Relaxed crystal structures

Cd31ReO16Te16 (C2), relaxed in r2SCAN:
{"group": "C2", "cell": {"a": 25.644, "b": 11.442, "c": 11.582, "beta": 116.72}, "sites": [["Cd", "2a", 0, 0, 0], ["Cd", "2a", 0, 0.4996, 0], ["Cd", "2b", 0, 0.4955, 0.5], ["Cd", "4c", 0.0021, 0.6565, 0.7473], ["Cd", "4c", 0.0033, 0.1487, 0.7502], ["Cd", "4c", 0.1223, 0.7024, 0.5686], ["Cd", "4c", 0.1235, 0.4449, 0.4233], ["Cd", "4c", 0.124, 0.1991, 0.0788], ["Cd", "4c", 0.1241, 0.4498, 0.9218], ["Cd", "4c", 0.124, 0.9483, 0.9154], ["Cd", "4c", 0.125, 0.7022, 0.0794], ["Cd", "4c", 0.1269, 0.9495, 0.4213], ["Cd", "4c", 0.1312, 0.1924, 0.5912], ["Cd", "4c", 0.2473, 0.3969, 0.2522], ["Cd", "4c", 0.249, 0.4076, 0.7533], ["Cd", "4c", 0.2486, 0.7474, 0.4932], ["Cd", "4c", 0.2492, 0.7516, 0.9968], ["Re", "2b", 0, 0.0139, 0.5], ["O", "4c", 0.0592, 0.0657, 0.4469], ["O", "4c", 0.061, 0.5732, 0.4349], ["O", "4c", 0.0621, 0.5778, 0.9354], ["O", "4c", 0.0634, 0.0728, 0.9381], ["O", "4c", 0.1858, 0.3242, 0.0612], ["O", "4c", 0.187, 0.8278, 0.0612], ["O", "4c", 0.1881, 0.3243, 0.5666], ["O", "4c", 0.1879, 0.8242, 0.5612], ["Te", "4c", 0.0563, 0.8447, 0.6628], ["Te", "4c", 0.0598, 0.3207, 0.1883], ["Te", "4c", 0.0609, 0.8271, 0.1885], ["Te", "4c", 0.0642, 0.3208, 0.6852], ["Te", "4c", 0.1827, 0.583, 0.807], ["Te", "4c", 0.1847, 0.5722, 0.3111], ["Te", "4c", 0.1888, 0.0778, 0.3145], ["Te", "4c", 0.1936, 0.0699, 0.8221]]}

Cd31RuO16Te16 (C2), relaxed in r2SCAN:
{"group": "C2", "cell": {"a": 25.524, "b": 11.513, "c": 11.541, "beta": 116.69}, "sites": [["Cd", "2a", 0, 0, 0], ["Cd", "2a", 0, 0.4949, 0], ["Cd", "2b", 0, 0.4976, 0.5], ["Cd", "4c", 0.002, 0.6556, 0.7494], ["Cd", "4c", 0.0037, 0.1475, 0.7463], ["Cd", "4c", 0.1216, 0.7033, 0.5759], ["Cd", "4c", 0.124, 0.1988, 0.0787], ["Cd", "4c", 0.1237, 0.4471, 0.4228], ["Cd", "4c", 0.1237, 0.9449, 0.9168], ["Cd", "4c", 0.1248, 0.4494, 0.9223], ["Cd", "4c", 0.1253, 0.6996, 0.0782], ["Cd", "4c", 0.1254, 0.9461, 0.4208], ["Cd", "4c", 0.1288, 0.196, 0.5847], ["Cd", "4c", 0.249, 0.3992, 0.2511], ["Cd", "4c", 0.2486, 0.7457, 0.4963], ["Cd", "4c", 0.2499, 0.2481, 0.0009], ["Cd", "4c", 0.2497, 0.4058, 0.7514], ["Ru", "2b", 0, 0.024, 0.5], ["O", "4c", 0.0625, 0.0687, 0.4451], ["O", "4c", 0.0617, 0.5752, 0.4358], ["O", "4c", 0.0623, 0.5749, 0.937], ["O", "4c", 0.0632, 0.0733, 0.9371], ["O", "4c", 0.1864, 0.3237, 0.0622], ["O", "4c", 0.1872, 0.823, 0.5627], ["O", "4c", 0.1884, 0.3247, 0.5642], ["O", "4c", 0.1877, 0.8255, 0.0626], ["Te", "4c", 0.0561, 0.8386, 0.6724], ["Te", "4c", 0.06, 0.3196, 0.1895], ["Te", "4c", 0.0616, 0.8253, 0.1858], ["Te", "4c", 0.064, 0.3248, 0.6856], ["Te", "4c", 0.1853, 0.5791, 0.8097], ["Te", "4c", 0.1858, 0.572, 0.3112], ["Te", "4c", 0.1876, 0.0757, 0.3145], ["Te", "4c", 0.1901, 0.0717, 0.8171]]}

Cd31MoO16Te16 (C2), relaxed in r2SCAN:
{"group": "C2", "cell": {"a": 25.511, "b": 11.574, "c": 11.505, "beta": 116.34}, "sites": [["Cd", "2a", 0, 0, 0], ["Cd", "2a", 0, 0.4939, 0], ["Cd", "2b", 0, 0.498, 0.5], ["Cd", "4c", 0.0008, 0.6509, 0.7485], ["Cd", "4c", 0.0061, 0.1526, 0.7522], ["Cd", "4c", 0.1244, 0.443, 0.4233], ["Cd", "4c", 0.1244, 0.6955, 0.5734], ["Cd", "4c", 0.124, 0.7005, 0.0796], ["Cd", "4c", 0.1237, 0.9444, 0.9171], ["Cd", "4c", 0.1252, 0.1976, 0.0795], ["Cd", "4c", 0.1249, 0.947, 0.4245], ["Cd", "4c", 0.1257, 0.4511, 0.9243], ["Cd", "4c", 0.1297, 0.1956, 0.5884], ["Cd", "4c", 0.2479, 0.7447, 0.4944], ["Cd", "4c", 0.2486, 0.3978, 0.2515], ["Cd", "4c", 0.2489, 0.9053, 0.2488], ["Cd", "4c", 0.2496, 0.2492, 0.9984], ["Mo", "2b", 0, 0.9985, 0.5], ["O", "4c", 0.0543, 0.0689, 0.4478], ["O", "4c", 0.0625, 0.5715, 0.4354], ["O", "4c", 0.0622, 0.5757, 0.937], ["O", "4c", 0.0641, 0.0726, 0.939], ["O", "4c", 0.1865, 0.3238, 0.062], ["O", "4c", 0.1871, 0.8229, 0.5625], ["O", "4c", 0.1867, 0.825, 0.0627], ["O", "4c", 0.1889, 0.3232, 0.5658], ["Te", "4c", 0.0582, 0.8324, 0.6708], ["Te", "4c", 0.0604, 0.3188, 0.189], ["Te", "4c", 0.0604, 0.8273, 0.1888], ["Te", "4c", 0.0651, 0.327, 0.6866], ["Te", "4c", 0.1851, 0.5714, 0.3103], ["Te", "4c", 0.1868, 0.0756, 0.3174], ["Te", "4c", 0.1874, 0.5795, 0.8121], ["Te", "4c", 0.1904, 0.0699, 0.8172]]}

Cd31MnO16Te16 (C2), relaxed in r2SCAN:
{"group": "C2", "cell": {"a": 25.379, "b": 11.581, "c": 11.553, "beta": 116.88}, "sites": [["Cd", "2a", 0, 0, 0], ["Cd", "2a", 0, 0.4975, 0], ["Cd", "2b", 0, 0.4984, 0.5], ["Cd", "4c", 0.0012, 0.6565, 0.7497], ["Cd", "4c", 0.0017, 0.1533, 0.7489], ["Cd", "4c", 0.1235, 0.7029, 0.5782], ["Cd", "4c", 0.1227, 0.9503, 0.4238], ["Cd", "4c", 0.1244, 0.4507, 0.4228], ["Cd", "4c", 0.1242, 0.9489, 0.9186], ["Cd", "4c", 0.1252, 0.1993, 0.5779], ["Cd", "4c", 0.1253, 0.2, 0.0795], ["Cd", "4c", 0.1254, 0.4518, 0.9231], ["Cd", "4c", 0.1249, 0.7019, 0.0781], ["Cd", "4c", 0.2491, 0.7484, 0.4987], ["Cd", "4c", 0.2499, 0.2492, 0.9997], ["Cd", "4c", 0.2498, 0.4038, 0.2509], ["Cd", "4c", 0.2497, 0.9055, 0.2505], ["Mn", "2b", 0, 0.0114, 0.5], ["O", "4c", 0.0583, 0.0725, 0.4423], ["O", "4c", 0.062, 0.5772, 0.4368], ["O", "4c", 0.0624, 0.5768, 0.9372], ["O", "4c", 0.063, 0.0762, 0.9374], ["O", "4c", 0.1873, 0.3262, 0.0631], ["O", "4c", 0.1875, 0.3257, 0.5627], ["O", "4c", 0.1869, 0.8265, 0.5624], ["O", "4c", 0.1874, 0.8272, 0.0626], ["Te", "4c", 0.0589, 0.8337, 0.6787], ["Te", "4c", 0.0618, 0.3244, 0.1885], ["Te", "4c", 0.0621, 0.8275, 0.1873], ["Te", "4c", 0.0635, 0.3275, 0.6875], ["Te", "4c", 0.1867, 0.0758, 0.3157], ["Te", "4c", 0.1865, 0.5758, 0.3117], ["Te", "4c", 0.1874, 0.5782, 0.8118], ["Te", "4c", 0.1881, 0.0762, 0.813]]}

Cd2OTe (I-42d), relaxed in HSEsol:
{"group": "I-42d", "cell": {"a": 5.75, "c": 11.108}, "sites": [["Cd", "8d", 0.1573, 0.25, 0.125], ["O", "4a", 0, 0, 0], ["Te", "4b", 0, 0, 0.5]]}

Cd31FeO16Te16 (C2), relaxed in r2SCAN:
{"group": "C2", "cell": {"a": 25.36, "b": 11.566, "c": 11.52, "beta": 116.63}, "sites": [["Cd", "2a", 0, 0, 0], ["Cd", "2a", 0, 0.4944, 0], ["Cd", "2b", 0, 0.4971, 0.5], ["Cd", "4c", 0.0018, 0.6556, 0.7492], ["Cd", "4c", 0.0038, 0.1492, 0.7472], ["Cd", "4c", 0.1219, 0.9471, 0.4247], ["Cd", "4c", 0.1227, 0.7007, 0.5778], ["Cd", "4c", 0.1238, 0.4467, 0.4227], ["Cd", "4c", 0.124, 0.9452, 0.9174], ["Cd", "4c", 0.1252, 0.1977, 0.0805], ["Cd", "4c", 0.1247, 0.7001, 0.0785], ["Cd", "4c", 0.1256, 0.1958, 0.5797], ["Cd", "4c", 0.1257, 0.4503, 0.9238], ["Cd", "4c", 0.2486, 0.7455, 0.4974], ["Cd", "4c", 0.2496, 0.2479, 0.9993], ["Cd", "4c", 0.2496, 0.4009, 0.2517], ["Cd", "4c", 0.2496, 0.9041, 0.2512], ["Fe", "2b", 0, 0.0098, 0.5], ["O", "4c", 0.0565, 0.0684, 0.4456], ["O", "4c", 0.0619, 0.5751, 0.436], ["O", "4c", 0.0623, 0.5753, 0.9369], ["O", "4c", 0.0636, 0.0739, 0.9376], ["O", "4c", 0.187, 0.3242, 0.0634], ["O", "4c", 0.1867, 0.824, 0.5623], ["O", "4c", 0.1875, 0.3229, 0.5631], ["O", "4c", 0.1876, 0.8254, 0.0633], ["Te", "4c", 0.0577, 0.8357, 0.6748], ["Te", "4c", 0.0605, 0.3199, 0.189], ["Te", "4c", 0.0615, 0.8266, 0.1869], ["Te", "4c", 0.0642, 0.3269, 0.6873], ["Te", "4c", 0.1863, 0.0736, 0.3174], ["Te", "4c", 0.1856, 0.5728, 0.3111], ["Te", "4c", 0.1875, 0.5776, 0.8116], ["Te", "4c", 0.1888, 0.0736, 0.814]]}

Cd31CrO16Te16 (C2), relaxed in r2SCAN:
{"group": "C2", "cell": {"a": 25.49, "b": 11.47, "c": 11.592, "beta": 116.85}, "sites": [["Cd", "2a", 0, 0, 0], ["Cd", "2a", 0, 0.4988, 0], ["Cd", "2b", 0, 0.9951, 0.5], ["Cd", "4c", 0.0013, 0.6487, 0.7492], ["Cd", "4c", 0.0025, 0.1589, 0.7486], ["Cd", "4c", 0.1215, 0.2054, 0.5763], ["Cd", "4c", 0.1238, 0.4479, 0.4214], ["Cd", "4c", 0.1244, 0.6998, 0.0804], ["Cd", "4c", 0.1236, 0.9499, 0.4231], ["Cd", "4c", 0.1246, 0.4488, 0.9189], ["Cd", "4c", 0.1246, 0.9495, 0.9214], ["Cd", "4c", 0.1258, 0.2004, 0.0788], ["Cd", "4c", 0.1273, 0.6943, 0.5812], ["Cd", "4c", 0.2491, 0.2481, 0.4977], ["Cd", "4c", 0.2491, 0.9007, 0.2516], ["Cd", "4c", 0.2491, 0.9052, 0.7498], ["Cd", "4c", 0.2496, 0.2498, 0.9977], ["Cr", "2b", 0, 0.525, 0.5], ["O", "4c", 0.0596, 0.5679, 0.4426], ["O", "4c", 0.0609, 0.0772, 0.4362], ["O", "4c", 0.0625, 0.0769, 0.9358], ["O", "4c", 0.0631, 0.5749, 0.9383], ["O", "4c", 0.1871, 0.3248, 0.5622], ["O", "4c", 0.1866, 0.825, 0.0627], ["O", "4c", 0.1871, 0.8246, 0.5629], ["O", "4c", 0.1879, 0.3271, 0.0629], ["Te", "4c", 0.0575, 0.3428, 0.6743], ["Te", "4c", 0.0606, 0.8238, 0.1887], ["Te", "4c", 0.062, 0.3254, 0.1863], ["Te", "4c", 0.0636, 0.8223, 0.6862], ["Te", "4c", 0.1849, 0.0794, 0.8087], ["Te", "4c", 0.1862, 0.0739, 0.3125], ["Te", "4c", 0.1875, 0.5754, 0.315], ["Te", "4c", 0.1906, 0.5743, 0.8171]]}

Cd31CoO16Te16 (C2), relaxed in r2SCAN:
{"group": "C2", "cell": {"a": 25.306, "b": 11.577, "c": 11.513, "beta": 116.62}, "sites": [["Cd", "2a", 0, 0, 0], ["Cd", "2a", 0, 0.4927, 0], ["Cd", "2b", 0, 0.4951, 0.5], ["Cd", "4c", 0.0017, 0.6546, 0.7495], ["Cd", "4c", 0.0039, 0.1463, 0.7446], ["Cd", "4c", 0.1213, 0.9463, 0.4255], ["Cd", "4c", 0.1233, 0.4439, 0.4223], ["Cd", "4c", 0.1237, 0.1925, 0.5775], ["Cd", "4c", 0.1236, 0.6983, 0.5767], ["Cd", "4c", 0.1251, 0.197, 0.0807], ["Cd", "4c", 0.1246, 0.6993, 0.0792], ["Cd", "4c", 0.1249, 0.9457, 0.9191], ["Cd", "4c", 0.1258, 0.4497, 0.9243], ["Cd", "4c", 0.2492, 0.7435, 0.4977], ["Cd", "4c", 0.2496, 0.247, 0.9996], ["Cd", "4c", 0.2496, 0.4002, 0.2523], ["Cd", "4c", 0.2498, 0.4018, 0.7477], ["Co", "2b", 0, 0.9924, 0.5], ["O", "4c", 0.0551, 0.0652, 0.4455], ["O", "4c", 0.0617, 0.5738, 0.4356], ["O", "4c", 0.0623, 0.5745, 0.9372], ["O", "4c", 0.0636, 0.0732, 0.937], ["O", "4c", 0.1867, 0.32, 0.5629], ["O", "4c", 0.187, 0.3234, 0.0639], ["O", "4c", 0.187, 0.8229, 0.5617], ["O", "4c", 0.1876, 0.8243, 0.0636], ["Te", "4c", 0.0593, 0.8332, 0.6766], ["Te", "4c", 0.0599, 0.3177, 0.1888], ["Te", "4c", 0.0612, 0.826, 0.1869], ["Te", "4c", 0.0644, 0.3264, 0.6881], ["Te", "4c", 0.1852, 0.5715, 0.3115], ["Te", "4c", 0.1861, 0.0713, 0.317], ["Te", "4c", 0.1878, 0.5764, 0.8117], ["Te", "4c", 0.189, 0.0731, 0.8136]]}

Cd31TiO16Te16 (C2), relaxed in r2SCAN:
{"group": "C2", "cell": {"a": 25.44, "b": 11.624, "c": 11.499, "beta": 116.49}, "sites": [["Cd", "2a", 0, 0, 0], ["Cd", "2a", 0, 0.4936, 0], ["Cd", "2b", 0, 0.4982, 0.5], ["Cd", "4c", 0.0001, 0.6525, 0.75], ["Cd", "4c", 0.005, 0.1555, 0.7522], ["Cd", "4c", 0.1233, 0.9475, 0.4253], ["Cd", "4c", 0.1242, 0.7005, 0.0781], ["Cd", "4c", 0.1239, 0.9463, 0.9182], ["Cd", "4c", 0.1247, 0.4466, 0.4243], ["Cd", "4c", 0.1246, 0.6974, 0.5763], ["Cd", "4c", 0.1257, 0.1977, 0.0801], ["Cd", "4c", 0.1261, 0.4517, 0.9248], ["Cd", "4c", 0.1282, 0.1979, 0.5845], ["Cd", "4c", 0.248, 0.7457, 0.4959], ["Cd", "4c", 0.2483, 0.9049, 0.2498], ["Cd", "4c", 0.2489, 0.4003, 0.2514], ["Cd", "4c", 0.2497, 0.2488, 0.9986], ["Ti", "2b", 0, 0.0028, 0.5], ["O", "4c", 0.0532, 0.068, 0.4476], ["O", "4c", 0.0622, 0.574, 0.4361], ["O", "4c", 0.0622, 0.5753, 0.937], ["O", "4c", 0.0637, 0.0741, 0.9382], ["O", "4c", 0.1869, 0.3243, 0.0626], ["O", "4c", 0.1868, 0.8242, 0.5627], ["O", "4c", 0.1868, 0.8255, 0.0622], ["O", "4c", 0.1885, 0.324, 0.5644], ["Te", "4c", 0.0591, 0.8297, 0.6765], ["Te", "4c", 0.0613, 0.8277, 0.1879], ["Te", "4c", 0.0616, 0.3207, 0.1899], ["Te", "4c", 0.0648, 0.3281, 0.687], ["Te", "4c", 0.1853, 0.5731, 0.3104], ["Te", "4c", 0.1862, 0.0752, 0.3184], ["Te", "4c", 0.1885, 0.5776, 0.8126], ["Te", "4c", 0.1892, 0.0722, 0.8145]]}
